Relaxed structures from a DFT study of gaseous AlCp; name: (cyclopentadienyl)aluminium

They can include metastable forms and fragments. An ion may have rearranged or come apart. Learned potentials proposed many of the starting structures.

The neutral form of AlCp (1 Al, 5 C and 5 H atoms, singlet), relaxed in ωB97X-D3(BJ):
11
pbc="F F F"
Al 0.739 -1.168 -1.17
C -0.99 -0.639 0.306
C -0.94 0.376 -0.677
C 0.302 1.04 -0.556
C 1.02 0.435 0.502
C 0.221 -0.603 1.035
H -1.803 -1.334 0.461
H -1.708 0.594 -1.404
H 0.65 1.855 -1.174
H 2.013 0.706 0.832
H 0.496 -1.263 1.844

The cation of AlCp (1 Al, 5 C and 5 H atoms, charge +1, doublet), relaxed in ωB97X-D3(BJ):
11
pbc="F F F"
Al 0.625 -1.044 -1.045
C -0.988 -0.653 0.309
C -0.945 0.368 -0.687
C 0.317 1.026 -0.588
C 1.054 0.411 0.468
C 0.247 -0.627 1.022
H -1.812 -1.329 0.49
H -1.729 0.601 -1.393
H 0.656 1.846 -1.205
H 2.05 0.682 0.79
H 0.524 -1.28 1.838
